Relaxed crystal structures

Bi4Te2O9Br2 (P4mm), relaxed in r2SCAN+rVV10:
{"group": "P4mm", "cell": {"a": 5.498, "c": 9.34}, "sites": [["Bi", "1a", 0, 0, 0], ["Bi", "1b", 0.5, 0.5, 0.0147], ["Bi", "2c", 0.5, 0, 0.7402], ["Te", "1a", 0, 0, 0.4912], ["Te", "1b", 0.5, 0.5, 0.442], ["Br", "2c", 0.5, 0, 0.2028], ["O", "1a", 0, 0, 0.6902], ["O", "4d", 0.257, 0.257, 0.8843], ["O", "4d", 0.2697, 0.2697, 0.5369]]}

Bi2O2(TeO3) (Cmc21), relaxed in r2SCAN+rVV10:
{"group": "Cmc2_1", "cell": {"a": 5.805, "b": 15.484, "c": 5.522}, "sites": [["Bi", "4a", 0, 0.0801, 0.4857], ["Bi", "4a", 0, 0.4241, 0.5], ["Te", "4a", 0, 0.2641, 0.011], ["O", "4a", 0, 0.1541, 0.8697], ["O", "8b", 0.2645, 0.1859, 0.3138], ["O", "8b", 0.2685, -0.0028, 0.2235]]}

Bi2O3 (P-3m1), relaxed in r2SCAN+rVV10:
{"group": "P-3m1", "cell": {"a": 3.852, "c": 5.892}, "sites": [["Bi", "2d", "1/3", "2/3", 0.2432], ["O", "2d", "1/3", "2/3", 0.6316], ["O", "1a", 0, 0, 0]]}

Bi2O3 (C2/c), relaxed in r2SCAN+rVV10:
{"group": "C2/c", "cell": {"a": 12.335, "b": 7.928, "c": 6.702, "beta": 87.45}, "sites": [["Bi", "8f", 0.1136, 0.1405, 0.0962], ["Bi", "8f", 0.1321, 0.3673, 0.5982], ["O", "4e", 0, 0.3169, 0.25], ["O", "4e", 0, 0.9553, 0.25], ["O", "8f", 0.1727, 0.4139, 0.9396], ["O", "8f", 0.1946, 0.1708, 0.3758]]}

Bi2O3 (P31c), relaxed in r2SCAN:
{"group": "P31c", "cell": {"a": 7.803, "c": 6.086}, "sites": [["Bi", "2b", "1/3", "2/3", 0.27], ["Bi", "6c", 0.8565, 0.1978, 0.2724], ["O", "6c", 0.867, 0.116, 0.6526], ["O", "6c", 0.5078, 0.5884, 0.4695]]}

Bi2TeO4Br2 (I4/mmm), relaxed in r2SCAN+rVV10:
{"group": "I4/mmm", "cell": {"a": 3.852, "c": 21.98}, "sites": [["Bi", "4e", 0, 0, 0.3825], ["Te", "2a", 0, 0, 0], ["Br", "4e", 0, 0, 0.1896], ["O", "8g", 0, 0.5, 0.0596]]}

Bi2TeO4Br2 (Imm2), relaxed in r2SCAN+rVV10:
{"group": "Imm2", "cell": {"a": 3.898, "b": 21.71, "c": 3.905}, "sites": [["Te", "2a", 0, 0, 0.07], ["Bi", "4d", 0, 0.3817, -0.0104], ["Br", "4d", 0, 0.1903, -0.0027], ["O", "4d", 0, 0.0606, 0.4583], ["O", "4d", 0.5, 0.0607, 0.0029]]}
